Relaxed point defects in Mo3WTe8 (P63/mmc)

Each is one defect in a periodic cell, named by the atoms that it adds and removes. Nearby atoms may have rearranged, and its site needn't be the most stable one. Unless it was free, the lattice is the bulk crystal's, which may come from another functional.

One interstitial W atom (Mo18Te48W7, charge +3, atomic moments summing to 2.8 μB), relaxed in r2SCAN+rVV10:
73
Lattice="10.6268 6.1354 0 0 12.2707 0 0 0 14.1868" pbc="T T T"
W 3.543 12.269 -0.001
Te 7.096 4.103 1.747
Te 10.604 10.241 1.748
Te 3.539 4.083 1.757
Te 1.763 7.136 1.759
Te 5.313 7.132 1.756
Te 8.827 7.167 1.758
Te 0 10.228 1.757
Te 3.533 10.23 1.821
Te 7.073 10.228 1.759
Te 1.773 13.289 1.829
Te 5.296 13.293 1.837
Te 8.873 13.301 1.752
W 3.529 2.084 3.609
Mo 1.762 5.092 3.553
Mo 5.311 5.093 3.555
Mo 8.857 5.117 3.553
W 0.003 8.188 3.553
Mo 3.539 8.154 3.554
W 7.062 8.188 3.553
Mo 10.591 8.204 3.552
Mo 1.742 11.231 3.602
Mo 5.327 11.227 3.6
Mo 8.841 11.256 3.551
Mo 7.11 14.339 3.553
Te 1.764 7.147 5.347
Te 8.837 7.165 5.349
Te 1.742 1.036 5.372
Te 3.537 4.115 5.383
Te 7.09 4.095 5.358
Te 5.308 7.147 5.352
Te 3.536 10.199 5.379
Te 7.097 10.216 5.375
Te 10.609 10.233 5.357
Te 5.329 13.309 5.367
Te 8.86 13.3 5.352
Te 10.602 16.35 5.377
Te 3.552 2.068 8.805
Te 1.778 5.121 8.833
Te 5.322 5.12 8.835
Te 3.551 8.153 8.8
Te 7.105 8.17 8.826
Te 10.617 8.187 8.808
Te 1.758 11.231 8.817
Te 5.345 11.23 8.811
Te 8.876 11.238 8.835
Te 7.111 14.323 8.807
Te 10.624 14.308 8.826
Te 8.854 17.373 8.832
Mo 1.76 1.041 10.584
W 0.024 4.078 10.631
Mo 3.549 4.114 10.63
Mo 8.873 7.147 10.632
Mo 1.776 7.174 10.63
Mo 5.326 7.174 10.629
W 3.558 10.183 10.575
Mo 7.121 10.199 10.632
Mo 5.345 13.306 10.582
Mo 8.857 13.286 10.632
Mo 10.604 16.335 10.631
W 7.083 16.35 10.63
Te 1.791 11.245 12.346
Te 0.013 2.039 12.425
Te 1.773 5.134 12.428
Te 5.325 5.133 12.425
Te 3.55 8.184 12.426
Te 7.11 8.161 12.434
Te 5.313 11.249 12.356
Te 8.885 11.237 12.427
Te 3.555 14.308 12.363
Te 7.087 14.311 12.426
Te 10.618 14.3 12.437
Te 8.841 17.372 12.431

One interstitial Mo atom (Mo19Te48W6, charge +4), relaxed in r2SCAN+rVV10:
73
Lattice="10.6268 6.1354 0 0 12.2707 0 0 0 14.1868" pbc="T T T"
Mo 3.54 12.266 0.013
Te 7.078 10.226 1.746
Te 3.536 4.09 1.75
Te 7.094 4.107 1.756
Te 1.763 7.138 1.765
Te 5.314 7.132 1.754
Te 8.838 7.164 1.76
Te 3.505 10.232 1.797
Te 10.616 10.236 1.752
Te 1.801 13.288 1.834
Te 5.278 13.324 1.819
Te 8.875 13.305 1.751
Te 10.62 16.366 1.752
W 7.06 8.19 3.549
Mo 8.841 11.258 3.548
W 3.531 2.118 3.623
Mo 1.768 5.09 3.562
Mo 5.299 5.092 3.563
Mo 8.861 5.12 3.561
W 0.007 8.201 3.56
Mo 3.546 8.174 3.551
Mo 10.61 8.197 3.553
Mo 1.719 11.221 3.61
Mo 5.336 11.224 3.569
Mo 7.102 14.33 3.551
Te 1.771 7.159 5.347
Te 5.308 7.155 5.349
Te 8.837 7.174 5.348
Te 8.859 13.298 5.347
Te 1.749 1.036 5.377
Te 3.536 4.128 5.409
Te 7.085 4.09 5.357
Te 3.542 10.214 5.369
Te 7.088 10.223 5.366
Te 10.607 10.23 5.358
Te 5.325 13.301 5.357
Te 10.597 16.351 5.396
Te 3.546 2.054 8.811
Te 1.778 5.113 8.835
Te 5.315 5.107 8.838
Te 3.552 8.139 8.777
Te 0.002 8.178 8.828
Te 7.107 8.174 8.826
Te 10.623 8.181 8.812
Te 1.763 11.238 8.825
Te 5.338 11.231 8.804
Te 8.874 11.231 8.838
Te 7.117 14.324 8.788
Te 8.856 17.375 8.837
Mo 1.748 1.047 10.606
W 0.027 4.073 10.633
Mo 3.54 4.089 10.632
Mo 8.876 7.146 10.634
Mo 1.787 7.176 10.623
Mo 5.32 7.175 10.621
W 3.558 10.153 10.561
Mo 7.1 10.207 10.631
Mo 5.365 13.315 10.572
Mo 8.853 13.286 10.624
W 7.08 16.336 10.624
Mo 10.615 16.346 10.632
Te 0.01 2.039 12.438
Te 1.773 5.131 12.429
Te 5.321 5.126 12.417
Te 3.553 8.179 12.432
Te 7.099 8.166 12.43
Te 1.816 11.224 12.365
Te 8.874 11.238 12.422
Te 5.283 11.256 12.356
Te 3.578 14.293 12.388
Te 7.09 14.307 12.431
Te 10.623 14.299 12.429
Te 8.839 17.368 12.43

One interstitial Mo atom (Mo19Te48W6, charge +2), relaxed in r2SCAN+rVV10:
73
Lattice="10.6268 6.1354 0 0 12.2707 0 0 0 14.1868" pbc="T T T"
Te 6.933 4.01 1.596
Te 3.68 10.144 1.574
Te 10.619 10.394 1.592
Te 1.807 1.058 1.742
Te 3.504 4.104 1.733
Te 5.307 7.131 1.732
Te 1.793 7.181 1.73
Te 7.104 10.242 1.73
Te 5.301 13.26 1.73
Te 8.824 13.316 1.735
Te 10.611 16.313 1.746
Te 8.814 7.175 1.76
W 3.587 2.072 3.53
Mo 0.005 2.489 3.532
Mo 1.73 5.14 3.532
Mo 5.297 5.071 3.531
W -0.001 8.124 3.531
Mo 3.566 8.212 3.531
W 7.02 8.218 3.53
Mo 2.165 11.023 3.53
Mo 5.297 11.209 3.531
Mo 8.883 11.276 3.531
Mo 0.015 12.266 3.532
Mo 7.036 14.332 3.532
Mo 8.476 17.16 3.533
Te 1.807 1.059 5.321
Te 3.503 4.103 5.33
Te 5.306 7.13 5.328
Te 1.792 7.183 5.334
Te 8.811 7.178 5.302
Te 7.104 10.243 5.331
Te 5.299 13.261 5.333
Te 8.824 13.316 5.329
Te 10.608 16.313 5.318
Te 6.932 4.012 5.468
Te 3.678 10.146 5.488
Te 10.618 10.393 5.472
Te 0.005 2.042 8.838
Te 1.779 5.113 8.839
Te 5.318 5.111 8.844
Te 0.006 8.179 8.828
Te 3.551 8.176 8.842
Te 7.092 8.177 8.827
Te 1.779 11.245 8.841
Te 5.324 11.245 8.841
Te 8.861 11.248 8.844
Te 3.547 14.313 8.829
Te 7.09 14.312 8.839
Te 8.862 17.383 8.837
W 0.011 4.087 10.63
Mo 3.546 4.08 10.631
Mo 1.772 7.159 10.63
Mo 5.33 7.161 10.632
Mo 8.857 7.158 10.633
Mo 0.005 10.216 10.632
W 3.554 10.221 10.632
Mo 7.091 10.212 10.631
Mo 1.783 13.296 10.632
Mo 5.314 13.294 10.63
Mo 8.868 13.298 10.63
W 7.095 16.357 10.63
Te 0.006 2.043 12.426
Te 1.78 5.113 12.42
Te 5.318 5.11 12.418
Te 0.006 8.177 12.434
Te 3.549 8.174 12.42
Te 7.092 8.178 12.437
Te 1.779 11.245 12.422
Te 5.324 11.248 12.42
Te 8.861 11.247 12.417
Te 3.55 14.314 12.433
Te 7.09 14.311 12.42
Te 8.862 17.381 12.427

One interstitial Mo atom (Mo19Te48W6, charge +3, atomic moments summing to 2.7 μB), relaxed in r2SCAN+rVV10:
73
Lattice="10.6268 6.1354 0 0 12.2707 0 0 0 14.1868" pbc="T T T"
Mo 3.543 12.269 -0.001
Te 1.76 1.026 1.827
Te 3.538 4.087 1.761
Te 7.097 4.105 1.752
Te 1.761 7.135 1.762
Te 5.313 7.133 1.762
Te 8.828 7.167 1.763
Te 3.534 10.216 1.823
Te 7.077 10.226 1.764
Te 10.605 10.24 1.754
Te 5.308 13.3 1.84
Te 8.873 13.301 1.757
Te 10.623 16.361 1.761
W 3.527 2.081 3.604
Mo 1.761 5.094 3.558
Mo 5.312 5.094 3.559
Mo 8.856 5.118 3.557
W 0.003 8.187 3.558
Mo 3.536 8.152 3.561
W 7.063 8.187 3.558
Mo 10.591 8.205 3.56
Mo 1.744 11.233 3.597
Mo 5.325 11.229 3.596
Mo 8.842 11.256 3.556
Mo 7.112 14.342 3.559
Te 1.744 1.034 5.373
Te 3.536 4.11 5.383
Te 7.09 4.096 5.365
Te 1.764 7.147 5.355
Te 5.308 7.147 5.357
Te 8.838 7.165 5.356
Te 3.536 10.203 5.378
Te 7.093 10.218 5.376
Te 10.609 10.234 5.364
Te 5.327 13.308 5.367
Te 8.86 13.3 5.358
Te 10.606 16.352 5.377
Te 3.553 2.066 8.806
Te 1.778 5.121 8.827
Te 5.322 5.12 8.828
Te 3.551 8.156 8.8
Te 7.104 8.17 8.82
Te 10.621 8.185 8.807
Te 1.76 11.231 8.817
Te 5.342 11.232 8.81
Te 8.877 11.239 8.829
Te 7.108 14.321 8.807
Te 10.624 14.307 8.819
Te 8.853 17.373 8.826
Mo 1.762 1.04 10.587
W 0.023 4.079 10.626
Mo 3.55 4.116 10.623
Mo 8.872 7.147 10.626
Mo 1.774 7.174 10.625
Mo 5.326 7.173 10.625
W 3.56 10.186 10.58
Mo 7.122 10.199 10.624
Mo 5.343 13.304 10.587
Mo 8.859 13.286 10.627
Mo 10.602 16.332 10.625
W 7.082 16.351 10.625
Te 1.779 11.239 12.343
Te 0.01 2.041 12.42
Te 3.554 2.051 12.36
Te 1.773 5.134 12.423
Te 5.325 5.133 12.421
Te 3.55 8.18 12.422
Te 7.11 8.162 12.428
Te 5.326 11.241 12.357
Te 8.885 11.236 12.421
Te 7.09 14.313 12.421
Te 10.618 14.298 12.434
Te 8.84 17.372 12.425

One interstitial Mo atom (Mo19Te48W6, charge +1, atomic moments summing to 1 μB), relaxed in r2SCAN+rVV10:
73
Lattice="10.6268 6.1354 0 0 12.2707 0 0 0 14.1868" pbc="T T T"
Te 6.927 3.998 1.595
Te 0 4.271 1.593
Te 3.694 10.138 1.595
Te 3.497 4.097 1.733
Te 5.311 7.12 1.735
Te 1.794 7.188 1.735
Te 7.116 10.245 1.734
Te 5.296 13.255 1.735
Te 8.825 13.326 1.735
Te 8.814 7.183 1.774
Te 0.033 10.194 1.761
Te 1.814 13.281 1.758
W 3.583 2.075 3.534
Mo 8.426 4.893 3.535
Mo 5.284 5.063 3.534
Mo 1.739 5.152 3.534
Mo 10.589 6.156 3.537
Mo 3.58 8.198 3.534
W 7.016 8.219 3.533
Mo 10.599 8.662 3.535
Mo 2.165 11.02 3.536
Mo 5.317 11.205 3.534
Mo 8.884 11.293 3.534
Mo 7.03 14.32 3.534
W 10.621 14.262 3.534
Te 3.496 4.097 5.335
Te 5.31 7.12 5.332
Te 1.793 7.19 5.333
Te 8.811 7.185 5.296
Te 0.029 10.194 5.311
Te 7.115 10.245 5.333
Te 1.813 13.284 5.315
Te 5.294 13.256 5.334
Te 8.825 13.327 5.334
Te 6.926 3.998 5.474
Te 0 4.272 5.476
Te 3.696 10.136 5.475
Te 0.004 2.043 8.832
Te 1.779 5.113 8.836
Te 5.317 5.111 8.84
Te 0.005 8.18 8.823
Te 3.549 8.175 8.837
Te 7.09 8.178 8.824
Te 1.78 11.244 8.836
Te 5.323 11.246 8.837
Te 8.859 11.248 8.841
Te 3.546 14.313 8.823
Te 7.089 14.311 8.837
Te 8.861 17.383 8.832
W 0.01 4.087 10.627
Mo 3.545 4.079 10.627
Mo 1.77 7.16 10.627
Mo 5.328 7.16 10.629
Mo 8.856 7.158 10.628
Mo 0.005 10.217 10.628
W 3.554 10.22 10.628
Mo 7.09 10.214 10.629
Mo 1.782 13.295 10.628
Mo 5.312 13.294 10.627
Mo 8.868 13.298 10.628
W 7.094 16.357 10.627
Te 0.005 2.044 12.423
Te 1.779 5.113 12.418
Te 5.317 5.111 12.415
Te 0.006 8.179 12.433
Te 3.548 8.174 12.418
Te 7.091 8.178 12.434
Te 1.78 11.244 12.419
Te 5.323 11.248 12.419
Te 8.861 11.248 12.415
Te 3.547 14.314 12.432
Te 7.089 14.311 12.418
Te 8.861 17.381 12.424

Te in place of one W atom (Mo18Te49W5, charge +2, atomic moments summing to 1.6 μB), relaxed in r2SCAN+rVV10:
72
Lattice="10.6268 6.1354 0 0 12.2707 0 0 0 14.1868" pbc="T T T"
Te 1.449 0.922 1.632
Te 5.622 13.249 1.65
Te 8.735 7.132 1.69
Te 1.792 7.242 1.683
Te 5.29 7.252 1.691
Te 7.122 10.215 1.735
Te 3.544 10.257 1.732
Te 8.974 13.243 1.697
Te 10.58 16.334 1.746
Te 0.041 4.069 1.777
Te 7.055 4.085 1.776
Te 3.551 4.22 1.865
Mo 8.815 5.133 3.549
Mo 1.732 5.306 3.546
Mo 5.355 5.303 3.546
W 0.023 8.149 3.548
Mo 10.416 8.117 3.548
Mo 3.532 8.209 3.548
W 7.045 8.187 3.547
Mo 5.366 11.205 3.549
Mo 8.887 11.249 3.549
Mo 1.709 11.184 3.551
Te 3.52 13.538 3.553
Mo 7.29 14.266 3.55
Te 3.551 4.216 5.222
Te 0.042 4.07 5.318
Te 7.052 4.086 5.321
Te 8.735 7.133 5.407
Te 1.792 7.239 5.413
Te 5.289 7.252 5.403
Te 7.122 10.212 5.362
Te 3.543 10.255 5.367
Te 8.976 13.244 5.4
Te 10.578 16.333 5.353
Te 1.445 0.924 5.471
Te 5.623 13.246 5.451
Te 1.784 5.099 8.841
Te 5.312 5.099 8.846
Te 0.01 8.172 8.847
Te 7.086 8.171 8.847
Te 5.321 11.238 8.847
Te 8.868 11.236 8.848
Te 3.549 14.305 8.835
Te 0.003 2.036 8.853
Te 3.548 8.171 8.853
Te 1.778 11.236 8.851
Te 7.096 14.306 8.854
Te 8.856 17.371 8.852
W 0.015 4.083 10.641
Mo 3.546 4.073 10.643
Mo 1.776 7.142 10.642
Mo 5.32 7.146 10.643
Mo 8.856 7.149 10.643
Mo 0.005 10.211 10.643
W 3.552 10.218 10.641
Mo 7.091 10.212 10.641
Mo 1.785 13.286 10.642
Mo 5.315 13.284 10.641
Mo 8.872 13.285 10.641
W 7.085 16.353 10.644
Te 0.004 2.038 12.43
Te 1.781 5.1 12.443
Te 5.309 5.1 12.441
Te 0.009 8.171 12.438
Te 3.546 8.174 12.43
Te 7.086 8.173 12.437
Te 1.778 11.237 12.433
Te 5.319 11.239 12.436
Te 8.866 11.236 12.433
Te 3.549 14.306 12.449
Te 7.095 14.305 12.431
Te 8.855 17.372 12.436

Te in place of one W atom (Mo18Te49W5, charge +1, atomic moments summing to 0.9 μB), relaxed in r2SCAN+rVV10:
72
Lattice="10.6268 6.1354 0 0 12.2707 0 0 0 14.1868" pbc="T T T"
Te 1.475 0.921 1.653
Te 3.539 4.225 1.749
Te 8.732 7.119 1.695
Te 5.281 7.225 1.708
Te 1.779 7.25 1.698
Te 7.122 10.211 1.735
Te 3.544 10.267 1.736
Te 5.609 13.238 1.666
Te 8.975 13.243 1.702
Te 0.06 4.06 1.778
Te 7.032 4.069 1.792
Te 10.576 16.345 1.75
Mo 1.783 5.28 3.522
Mo 10.424 8.099 3.547
Mo 3.531 8.224 3.545
W 7.046 8.191 3.543
Mo 8.895 11.242 3.543
Mo 8.808 5.124 3.554
Mo 5.308 5.259 3.557
W 0.011 8.168 3.553
Mo 1.714 11.186 3.557
Mo 5.366 11.203 3.554
Te 3.535 13.664 3.582
Mo 7.286 14.25 3.558
Te 0.07 4.064 5.294
Te 7.033 4.073 5.321
Te 3.554 4.216 5.311
Te 8.73 7.128 5.401
Te 1.795 7.223 5.389
Te 5.288 7.239 5.383
Te 7.131 10.204 5.355
Te 3.544 10.258 5.369
Te 8.982 13.233 5.4
Te 10.575 16.338 5.362
Te 1.456 0.915 5.47
Te 5.621 13.217 5.463
Te 1.778 5.104 8.838
Te 5.314 5.105 8.842
Te 0.01 8.174 8.845
Te 3.547 8.172 8.849
Te 7.085 8.172 8.844
Te 5.32 11.238 8.847
Te 8.869 11.236 8.848
Te 3.547 14.311 8.835
Te 8.858 17.375 8.846
Te 0.002 2.04 8.851
Te 1.78 11.238 8.851
Te 7.096 14.308 8.852
W 0.015 4.085 10.642
Mo 3.544 4.081 10.642
Mo 1.775 7.147 10.641
Mo 8.854 7.149 10.641
Mo 5.32 7.15 10.641
Mo 0.003 10.214 10.641
W 3.553 10.217 10.641
Mo 7.091 10.214 10.641
Mo 1.782 13.29 10.64
Mo 5.316 13.286 10.639
Mo 8.87 13.287 10.64
W 7.088 16.357 10.639
Te 0.002 2.039 12.431
Te 1.778 5.107 12.446
Te 5.315 5.104 12.438
Te 0.007 8.174 12.437
Te 3.546 8.175 12.434
Te 7.086 8.174 12.438
Te 1.779 11.24 12.43
Te 5.319 11.242 12.436
Te 8.866 11.239 12.433
Te 3.549 14.309 12.446
Te 7.093 14.309 12.43
Te 8.854 17.374 12.436

Te in place of one W atom (Mo18Te49W5, charge -1, atomic moments summing to 0.9 μB), relaxed in r2SCAN+rVV10:
72
Lattice="10.6268 6.1354 0 0 12.2707 0 0 0 14.1868" pbc="T T T"
Te 5.612 13.119 1.452
Te 1.61 0.945 1.748
Te 3.521 4.266 1.746
Te 8.748 7.114 1.731
Te 5.266 7.217 1.692
Te 1.748 7.274 1.736
Te 10.548 16.369 1.693
Te 0.067 4.046 1.775
Te 7.009 4.049 1.791
Te 7.137 10.191 1.766
Te 3.536 10.304 1.783
Te 8.909 13.257 1.754
Mo 1.75 5.289 3.548
Mo 10.462 8.103 3.548
Mo 3.551 8.222 3.549
W 7 8.155 3.549
Mo 8.925 11.209 3.549
Mo 5.399 11.28 3.549
Te 3.967 14.073 3.549
Mo 7.106 14.211 3.549
W 10.589 14.393 3.549
Mo 5.336 5.27 3.552
Mo 1.646 11.141 3.551
Mo 8.824 17.357 3.55
Te 0.067 4.047 5.321
Te 7.009 4.047 5.31
Te 7.137 10.19 5.33
Te 3.537 10.304 5.316
Te 8.909 13.257 5.343
Te 1.609 0.946 5.352
Te 3.52 4.266 5.355
Te 8.75 7.116 5.369
Te 5.267 7.219 5.409
Te 1.749 7.271 5.364
Te 10.547 16.367 5.407
Te 5.613 13.118 5.645
Te 0.001 2.042 8.841
Te 3.541 2.044 8.837
Te 1.774 5.111 8.838
Te 5.314 5.11 8.845
Te 8.856 5.113 8.843
Te 0.003 8.179 8.844
Te 3.541 8.178 8.844
Te 7.085 8.176 8.843
Te 1.771 11.246 8.845
Te 8.865 11.241 8.841
Te 5.311 11.235 8.854
Te 7.092 14.322 8.856
Mo 1.773 1.024 10.642
W 0.01 4.085 10.639
Mo 3.54 4.086 10.642
W 7.092 4.098 10.643
Mo 1.772 7.154 10.641
Mo 5.315 7.16 10.642
Mo 8.857 7.156 10.641
W 3.539 10.215 10.642
Mo 7.092 10.216 10.641
Mo 5.313 13.29 10.641
Mo 8.866 13.288 10.641
Mo 10.623 16.357 10.642
Te 0 2.044 12.439
Te 1.771 5.111 12.442
Te 5.314 5.11 12.439
Te 8.855 5.115 12.441
Te 0.002 8.177 12.438
Te 3.538 8.178 12.441
Te 7.087 8.178 12.439
Te 1.771 11.246 12.438
Te 5.313 11.235 12.428
Te 8.865 11.241 12.438
Te 3.543 14.314 12.446
Te 7.093 14.32 12.427

Te in place of one W atom (Mo18Te49W5, charge -3, atomic moments summing to 0.9 μB), relaxed in r2SCAN+rVV10:
72
Lattice="10.6268 6.1354 0 0 12.2707 0 0 0 14.1868" pbc="T T T"
Te 5.67 13.084 1.374
Te 0.055 4.056 1.743
Te 5.258 7.276 1.651
Te 10.489 16.344 1.653
Te 1.628 0.949 1.776
Te 3.529 4.232 1.769
Te 8.771 7.114 1.753
Te 1.762 7.251 1.769
Te 7.16 10.178 1.776
Te 3.512 10.368 1.841
Te 8.929 13.249 1.756
Te 6.943 4.041 1.853
Mo 1.716 5.214 3.549
Mo 5.256 5.396 3.548
W 6.994 8.135 3.549
Mo 3.575 8.242 3.55
Mo 10.49 8.173 3.549
Mo 1.501 11.134 3.549
Mo 8.953 11.203 3.55
Mo 5.464 11.343 3.549
Mo 7.087 14.12 3.549
W 10.589 14.407 3.549
Te 4.116 13.98 3.552
Mo 8.825 17.34 3.55
Te 6.943 4.041 5.247
Te 1.626 0.951 5.323
Te 3.528 4.233 5.33
Te 8.773 7.114 5.348
Te 1.764 7.248 5.331
Te 7.16 10.176 5.321
Te 3.512 10.368 5.258
Te 8.93 13.25 5.342
Te 0.056 4.056 5.355
Te 5.261 7.274 5.447
Te 10.494 16.342 5.446
Te 5.673 13.082 5.726
Te 0.002 2.041 8.833
Te 1.776 5.113 8.83
Te 5.311 5.115 8.836
Te 8.85 5.115 8.842
Te 0.005 8.181 8.838
Te 3.536 8.183 8.842
Te 7.085 8.175 8.839
Te 1.766 11.247 8.837
Te 8.864 11.243 8.849
Te 3.544 14.314 8.848
Te 5.308 11.227 8.851
Te 7.098 14.33 8.853
Mo 1.761 1.016 10.642
W 0.022 4.079 10.638
Mo 3.541 4.102 10.642
W 7.083 4.104 10.642
Mo 1.768 7.15 10.64
Mo 5.317 7.157 10.642
Mo 8.858 7.161 10.64
Mo -0.001 10.221 10.642
W 3.532 10.22 10.642
Mo 7.083 10.209 10.642
Mo 5.328 13.282 10.642
Mo 8.87 13.302 10.642
Te 0.001 2.043 12.446
Te 1.774 5.112 12.45
Te 5.312 5.115 12.449
Te 8.851 5.117 12.442
Te 0.007 8.179 12.444
Te 3.535 8.181 12.441
Te 7.088 8.174 12.444
Te 1.766 11.246 12.448
Te 5.309 11.228 12.431
Te 8.867 11.241 12.431
Te 3.544 14.314 12.436
Te 7.097 14.329 12.43

Te in place of one Mo atom (Mo17Te49W6, charge +2), relaxed in r2SCAN+rVV10:
72
Lattice="10.6268 6.1354 0 0 12.2707 0 0 0 14.1868" pbc="T T T"
Te 8.508 7.046 1.635
Te 2.094 13.211 1.614
Te 5.174 7.135 1.681
Te 1.755 7.261 1.711
Te 0.005 10.243 1.721
Te 3.598 10.205 1.744
Te 5.448 13.226 1.672
Te 8.891 13.339 1.693
Te 7.033 16.329 1.731
Te 3.506 4.072 1.761
Te 0.027 4.211 1.83
Te 7.166 10.194 1.832
Mo 5.271 5.145 3.539
Mo 1.782 5.275 3.511
Te 10.615 7.488 3.48
Mo 1.821 11.197 3.534
W 3.773 14.256 3.527
Mo 7.088 14.282 3.537
Mo 8.8 17.303 3.536
W 6.839 8.098 3.558
Mo 3.52 8.183 3.566
Mo 5.353 11.267 3.561
Mo 8.868 11.457 3.622
W 10.605 14.348 3.555
Te 3.498 4.073 5.29
Te 7.03 4.073 5.346
Te 7.137 10.186 5.329
Te 10.607 10.383 5.339
Te 5.182 7.114 5.431
Te 8.552 7.058 5.429
Te 1.728 7.211 5.395
Te 3.577 10.221 5.363
Te 0.005 10.263 5.364
Te 2.067 13.264 5.399
Te 5.432 13.257 5.41
Te 8.848 13.422 5.424
Te 0.002 2.04 8.842
Te 1.77 5.1 8.842
Te 0.001 8.172 8.843
Te 3.54 8.177 8.845
Te 7.084 8.173 8.841
Te 1.775 11.245 8.847
Te 5.321 11.242 8.843
Te 8.866 11.241 8.837
Te 3.55 14.31 8.847
Te 8.857 17.377 8.844
Te 5.311 5.104 8.854
Te 7.089 14.314 8.853
W 0.005 4.086 10.641
Mo 3.535 4.08 10.646
Mo 1.768 7.148 10.637
Mo 5.317 7.159 10.639
Mo 8.855 7.152 10.64
Mo 0.001 10.216 10.637
W 3.55 10.22 10.636
Mo 7.092 10.217 10.634
Mo 1.778 13.291 10.644
Mo 5.319 13.288 10.641
Mo 8.863 13.283 10.639
W 7.091 16.355 10.642
Te 0 2.042 12.44
Te 1.763 5.109 12.445
Te 5.311 5.106 12.43
Te 0.002 8.174 12.432
Te 3.538 8.177 12.426
Te 7.083 8.179 12.434
Te 1.775 11.239 12.428
Te 5.32 11.237 12.431
Te 8.86 11.239 12.437
Te 3.551 14.307 12.439
Te 7.091 14.312 12.432
Te 8.86 17.377 12.433

Te in place of one Mo atom (Mo17Te49W6, charge -2), relaxed in r2SCAN+rVV10:
72
Lattice="10.6268 6.1354 0 0 12.2707 0 0 0 14.1868" pbc="T T T"
Te 2.099 13.075 1.386
Te 6.992 4.083 1.679
Te 5.233 7.116 1.74
Te 1.723 7.223 1.683
Te 7.109 10.197 1.744
Te 3.435 4.033 1.828
Te 8.705 7.096 1.767
Te 3.595 10.171 1.763
Te 10.594 10.359 1.752
Te 5.372 13.257 1.758
Te 8.841 13.369 1.755
Te 10.606 16.458 1.819
Te 0.562 1.764 3.546
Mo 8.666 5.024 3.549
Mo 5.293 5.079 3.546
Mo 1.724 5.298 3.548
Mo 3.467 8.132 3.545
W 0.016 8.211 3.547
W 6.937 8.175 3.545
Mo 5.372 11.208 3.547
Mo 1.894 11.313 3.547
Mo 8.785 11.347 3.546
W 3.532 14.14 3.546
Mo 7.057 14.391 3.546
Te 3.436 4.032 5.266
Te 8.703 7.098 5.328
Te 3.596 10.169 5.329
Te 7.109 10.196 5.348
Te 10.593 10.361 5.344
Te 5.372 13.258 5.334
Te 8.842 13.368 5.338
Te 10.608 16.457 5.277
Te 6.99 4.081 5.415
Te 5.236 7.116 5.352
Te 1.725 7.225 5.411
Te 2.101 13.075 5.707
Te 3.552 2.05 8.847
Te 1.766 5.106 8.837
Te 5.312 5.107 8.843
Te 3.543 8.167 8.845
Te 7.085 8.172 8.829
Te 10.623 8.173 8.842
Te 5.316 11.238 8.834
Te 8.858 11.24 8.839
Te 7.088 14.311 8.848
Te 10.623 14.308 8.832
Te 8.851 17.378 8.835
Te 1.767 11.223 8.858
W 0 4.085 10.639
Mo 3.541 4.092 10.641
Mo 1.761 7.153 10.64
Mo 5.323 7.153 10.639
Mo 8.845 7.151 10.639
W 3.555 10.211 10.638
Mo 7.087 10.211 10.636
Mo 1.781 13.287 10.638
Mo 5.314 13.283 10.639
Mo 8.865 13.285 10.64
Mo 10.611 16.338 10.641
W 7.085 16.359 10.64
Te 1.766 5.107 12.443
Te 5.312 5.109 12.439
Te 3.543 8.17 12.433
Te 7.085 8.174 12.447
Te 10.625 8.172 12.436
Te 1.769 11.224 12.419
Te 5.318 11.237 12.44
Te 8.856 11.239 12.438
Te 3.551 14.318 12.431
Te 7.086 14.309 12.432
Te 8.851 17.378 12.445
Te 10.621 14.308 12.451

Te in place of one Mo atom (Mo17Te49W6, charge +1, atomic moments summing to 0.9 μB), relaxed in r2SCAN+rVV10:
72
Lattice="10.6268 6.1354 0 0 12.2707 0 0 0 14.1868" pbc="T T T"
Te 8.533 7.048 1.637
Te 2.086 13.215 1.633
Te 7.032 4.072 1.73
Te 5.179 7.126 1.688
Te 1.741 7.234 1.72
Te 3.586 10.206 1.732
Te 0.002 10.258 1.726
Te 5.444 13.24 1.686
Te 8.873 13.365 1.707
Te 3.496 4.068 1.787
Te 0.01 4.191 1.808
Te 7.141 10.191 1.808
Mo 5.276 5.133 3.546
Mo 1.757 5.257 3.548
Te 10.622 7.536 3.504
W 6.863 8.093 3.547
Mo 1.826 11.195 3.539
Mo 5.338 11.256 3.55
W 3.763 14.247 3.541
Mo 7.089 14.313 3.543
Mo 8.795 17.311 3.541
Mo 3.512 8.197 3.551
Mo 8.872 11.417 3.565
W 10.608 14.363 3.551
Te 3.497 4.066 5.302
Te 7.134 10.191 5.304
Te 7.035 4.079 5.359
Te 5.183 7.124 5.409
Te 8.559 7.066 5.427
Te 1.738 7.228 5.383
Te 3.577 10.215 5.364
Te 0.003 10.268 5.361
Te 10.623 10.372 5.364
Te 2.066 13.241 5.412
Te 5.44 13.248 5.402
Te 8.863 13.381 5.394
Te 0.003 2.041 8.841
Te 1.772 5.106 8.84
Te 0.004 8.172 8.842
Te 3.541 8.175 8.848
Te 7.085 8.175 8.841
Te 1.776 11.244 8.848
Te 5.322 11.24 8.843
Te 8.862 11.242 8.84
Te 3.55 14.311 8.844
Te 8.859 17.378 8.845
Te 5.313 5.104 8.851
Te 7.091 14.313 8.851
W 0.006 4.087 10.639
Mo 3.538 4.082 10.644
Mo 1.769 7.148 10.641
Mo 5.318 7.155 10.639
Mo 8.855 7.154 10.64
Mo 0.002 10.215 10.638
W 3.55 10.22 10.637
Mo 7.092 10.217 10.639
Mo 1.78 13.291 10.641
Mo 5.318 13.287 10.639
Mo 8.865 13.286 10.641
W 7.091 16.357 10.641
Te 0.002 2.042 12.438
Te 1.767 5.107 12.443
Te 5.312 5.106 12.432
Te 0.002 8.175 12.437
Te 3.541 8.177 12.429
Te 7.082 8.179 12.435
Te 1.776 11.241 12.429
Te 5.32 11.239 12.434
Te 8.862 11.241 12.438
Te 3.551 14.309 12.438
Te 7.09 14.312 12.431
Te 8.861 17.377 12.433
